Relaxed structures from a DFT study of gaseous WF5(OtBu); name: (tert-butoxo)pentafluorotungsten

They can include metastable forms and fragments. An ion may have rearranged or come apart. Learned potentials proposed many of the starting structures.

The neutral form of WF5(OtBu) (4 C, 5 F, 9 H, 1 O and 1 W atoms, singlet), relaxed in ωB97X-D3(BJ):
20
pbc="F F F"
W -1.042 -0.338 2.108
F -2.655 0.515 1.79
F -0.272 1.29 2.567
F -1.521 -0.491 3.896
F 0.525 -1.226 2.566
F -1.867 -1.965 1.788
C 0.823 1.527 -0.646
C 0.304 0.098 -0.775
C 1.43 -0.93 -0.773
C -0.638 -0.072 -1.962
O -0.483 -0.159 0.413
H 1.447 1.634 0.254
H -0.013 2.239 -0.58
H 1.431 1.779 -1.528
H 1.022 -1.952 -0.806
H 2.069 -0.779 -1.657
H 2.049 -0.827 0.13
H -0.09 0.112 -2.898
H -1.045 -1.094 -1.989
H -1.474 0.64 -1.898

The cation of WF5(OtBu) (4 C, 5 F, 9 H, 1 O and 1 W atoms, charge +1, doublet), relaxed in ωB97X-D3(BJ):
20
pbc="F F F"
W -2.063 -0.414 1.22
F -3.189 -0.597 2.615
F -3.049 -1.454 0.103
F -0.962 0.669 2.227
F -1.084 -1.875 1.731
F -2.877 1.08 0.562
C 0.741 1.722 -0.402
C 0.548 -0.094 -0.517
C 1.519 -0.616 0.519
C 0.842 -0.365 -1.977
O -0.74 -0.198 -0.219
H 0.52 1.937 0.649
H 0.01 2.106 -1.121
H 1.791 1.83 -0.694
H 1.304 -0.242 1.529
H 2.553 -0.373 0.242
H 1.409 -1.715 0.529
H 0.122 0.136 -2.638
H 1.869 -0.08 -2.24
H 0.734 -1.455 -2.118

The anion of WF5(OtBu) (4 C, 5 F, 9 H, 1 O and 1 W atoms, charge -1, doublet), relaxed in ωB97X-D3(BJ):
20
pbc="F F F"
W -1.036 -0.244 2.083
F -2.954 -0.184 1.916
F -0.984 1.693 2.211
F -1.173 -0.289 3.96
F 0.9 -0.309 2.324
F -1.115 -2.178 2.096
C 0.941 1.365 -0.474
C 0.21 0.053 -0.769
C 1.179 -1.133 -0.77
C -0.557 0.137 -2.091
O -0.746 -0.167 0.253
H 1.462 1.293 0.492
H 0.218 2.192 -0.406
H 1.672 1.586 -1.269
H 0.627 -2.07 -0.948
H 1.94 -1.011 -1.559
H 1.674 -1.206 0.209
H 0.135 0.301 -2.934
H -1.115 -0.797 -2.266
H -1.278 0.969 -2.057

The neutral form of WF4(OtBu) (4 C, 4 F, 9 H, 1 O and 1 W atoms, doublet), relaxed in ωB97X-D3(BJ):
19
pbc="F F F"
W 2.401 0.055 -0.228
F 3.096 1.6 -0.999
F 2.13 1.126 1.326
F 3.451 -1.038 0.857
F 3.128 -0.875 -1.712
C -0.907 1.379 -0.193
C -0.7 -0.122 -0.035
C -0.824 -0.576 1.414
C -1.575 -0.934 -0.98
O 0.687 -0.406 -0.444
H -0.734 1.686 -1.235
H -0.224 1.936 0.466
H -1.941 1.64 0.078
H -0.606 -1.651 1.502
H -0.131 -0.014 2.056
H -1.851 -0.4 1.768
H -1.413 -0.624 -2.022
H -1.351 -2.007 -0.89
H -2.635 -0.774 -0.727

The cation of WF4(OtBu) (4 C, 4 F, 9 H, 1 O and 1 W atoms, charge +1, singlet), relaxed in ωB97X-D3(BJ):
19
pbc="F F F"
W 2.755 -0.236 -0.246
F 3.942 -1.013 -1.404
F 3.575 1.37 -0.586
F 2.263 0.514 1.385
F 2.732 -1.835 0.67
C -0.901 1.493 0.412
C -1.23 0.105 0.081
C -0.917 -0.976 1.02
C -1.948 -0.196 -1.156
O 1.296 -0.197 -1.077
H -0.837 2.139 -0.474
H -0.033 1.591 1.078
H -1.792 1.837 0.984
H -0.78 -1.943 0.513
H -0.101 -0.741 1.715
H -1.85 -1.082 1.618
H -2.541 0.651 -1.53
H -1.119 -0.346 -1.883
H -2.516 -1.136 -1.118

The anion of WF4(OtBu) (4 C, 4 F, 9 H, 1 O and 1 W atoms, charge -1, triplet), relaxed in ωB97X-D3(BJ):
19
pbc="F F F"
W 2.4 0.082 -0.168
F 3.099 1.674 -0.96
F 1.793 1.242 1.376
F 3.327 -0.981 1.122
F 3.16 -1.014 -1.652
C -0.871 1.369 -0.213
C -0.629 -0.14 -0.108
C -0.687 -0.609 1.349
C -1.651 -0.905 -0.956
O 0.649 -0.461 -0.667
H -0.789 1.688 -1.265
H -0.12 1.909 0.382
H -1.879 1.629 0.154
H -0.471 -1.688 1.402
H 0.062 -0.066 1.944
H -1.688 -0.43 1.777
H -1.579 -0.592 -2.01
H -1.448 -1.987 -0.907
H -2.679 -0.72 -0.6
